Relaxed surfaces of MgRh (Pm-3m)

Miller indices refer to the conventional cell with roughly a = 3.1 Å. A slab's termination, or an adsorbate's site, needn't be the most stable one. Unless it was free, the lattice is the bulk crystal's, which may come from another functional.

A (311) slab (30 Mg and 30 Rh atoms), relaxed in r2SCAN:
60
Lattice="7.5696 0 0 -2.5232 8.3686 0 0 0 28.3164" pbc="T T F"
Rh 0.897 0.275 7.473
Mg 3.737 1.141 7.61
Mg 2.69 5.335 7.69
Rh 6.339 1.653 8.23
Rh 5.034 6.343 8.261
Mg 1.289 2.672 8.568
Mg 0.089 6.866 8.569
Rh 3.831 3.402 8.976
Rh 2.622 7.642 8.965
Mg 6.299 4.18 9.336
Mg 0.003 0.02 9.802
Rh 2.531 0.763 9.912
Rh 1.278 4.944 9.881
Mg 5.039 1.519 10.472
Mg 3.785 5.695 10.473
Rh -0.002 2.359 10.894
Rh -1.233 6.411 10.89
Mg 2.549 3.048 11.338
Mg 1.265 7.227 11.323
Rh 5.099 3.813 11.802
Rh 3.743 7.977 11.964
Mg 1.282 0.393 12.31
Mg 0.034 4.575 12.289
Rh 3.804 1.126 12.751
Rh 2.539 5.349 12.776
Mg 6.329 1.923 13.241
Mg 5.07 6.074 13.23
Rh 1.282 2.68 13.682
Rh 0 6.841 13.676
Mg 3.819 3.426 14.09
Mg 2.489 7.606 14.226
Rh -1.261 4.19 14.64
Rh 5.026 8.351 14.634
Mg 2.502 0.74 15.075
Mg 1.238 4.957 15.086
Rh 3.769 5.682 15.54
Rh 5.027 1.537 15.566
Mg -0.02 2.269 16.006
Mg -1.295 6.456 16.027
Rh 2.565 3.055 16.352
Rh 1.209 7.218 16.514
Mg 5.043 3.804 16.993
Mg 3.759 7.983 16.979
Rh 1.264 0.304 17.422
Rh -0.029 4.621 17.426
Mg 3.792 1.144 17.845
Mg 2.523 5.336 17.844
Rh 6.3 1.899 18.405
Rh 5.03 6.087 18.435
Mg 1.259 2.643 18.515
Mg 0.009 6.851 18.98
Rh 2.477 7.629 19.34
Rh 3.686 3.389 19.351
Mg 6.219 4.165 19.747
Mg 5.019 8.36 19.748
Rh 2.493 1.01 20.086
Rh 1.274 4.688 20.056
Mg 3.618 5.697 20.627
Mg 5.094 1.522 20.707
Rh 0.364 2.387 20.843

A (320) slab (30 Mg and 30 Rh atoms), relaxed in r2SCAN:
60
Lattice="3.0903 0 0 0 22.2844 0 0 0 27.1964" pbc="T T F"
Rh 1.545 21.629 7.502
Mg 0 1.561 7.6
Mg 0 13.094 7.646
Rh 1.545 3.708 8.117
Rh 1.545 15.123 8.208
Mg 0 5.903 8.345
Mg 0 17.306 8.376
Rh 1.545 8.014 8.939
Rh 1.545 19.411 8.939
Mg 0 10.247 9.148
Rh 1.545 12.393 9.631
Mg 0 21.468 9.558
Rh 1.545 1.294 9.768
Mg 0 3.428 10.215
Mg 0 14.572 10.249
Rh 1.545 5.587 10.545
Rh 1.545 16.774 10.529
Mg 0 7.708 11.019
Mg 0 18.873 11.074
Rh 1.545 9.891 11.298
Rh 1.545 21.002 11.637
Mg 0 12.01 11.819
Mg 0 0.885 11.936
Rh 1.545 3.011 12.339
Rh 1.545 14.153 12.377
Mg 0 5.155 12.702
Mg 0 16.32 12.694
Rh 1.545 7.294 13.143
Rh 1.545 18.435 13.225
Mg 0 9.456 13.451
Mg 0 20.543 13.745
Rh 1.545 11.563 13.972
Rh 1.545 0.42 14.053
Mg 0 2.559 14.495
Mg 0 13.678 14.503
Rh 1.545 15.845 14.819
Rh 1.545 4.703 14.857
Mg 0 6.829 15.26
Mg 0 17.988 15.377
Rh 1.545 8.996 15.56
Rh 1.545 20.107 15.898
Mg 0 11.125 16.122
Mg 0 0.005 16.177
Rh 1.545 2.127 16.651
Rh 1.545 13.224 16.667
Mg 0 15.426 16.948
Mg 0 4.286 16.982
Rh 1.545 6.42 17.428
Mg 0 8.53 17.639
Rh 1.545 17.605 17.565
Mg 0 19.751 18.049
Rh 1.545 10.587 18.258
Rh 1.545 21.985 18.257
Mg 0 12.692 18.82
Mg 0 1.811 18.851
Rh 1.545 14.875 18.989
Rh 1.545 4.005 19.08
Mg 0 6.153 19.596
Mg 0 16.904 19.55
Rh 1.545 8.37 19.694

A (320) slab (15 Mg and 15 Rh atoms), relaxed in r2SCAN with the first 12 atoms held:
30
Lattice="3.0903 0 0 0 11.1422 0 0 0 26.7679" pbc="T T F"
Mg 0 7.714 11.027
Rh 1.545 9.857 11.455
Mg 0 0.857 11.884
Rh 1.545 3 12.313
Mg 0 5.143 12.741
Rh 1.545 7.285 13.17
Mg 0 9.428 13.598
Rh 1.545 0.429 14.027
Mg 0 2.571 14.455
Rh 1.545 4.714 14.884
Mg 0 6.857 15.312
Rh 1.545 8.999 15.741
Rh 1.545 10.535 7.394
Mg 0 1.63 7.579
Rh 1.545 3.81 8.121
Mg 0 6.052 8.409
Rh 1.545 8.247 8.867
Mg 0 10.336 9.417
Rh 1.545 1.312 9.736
Mg 0 3.443 10.197
Rh 1.545 5.6 10.553
Mg 0 0.006 16.121
Rh 1.545 2.118 16.614
Mg 0 4.288 16.984
Rh 1.545 6.48 17.512
Mg 0 8.61 17.906
Rh 1.545 10.795 18.19
Mg 0 1.709 18.814
Rh 1.545 3.855 19.05
Mg 0 5.891 19.534
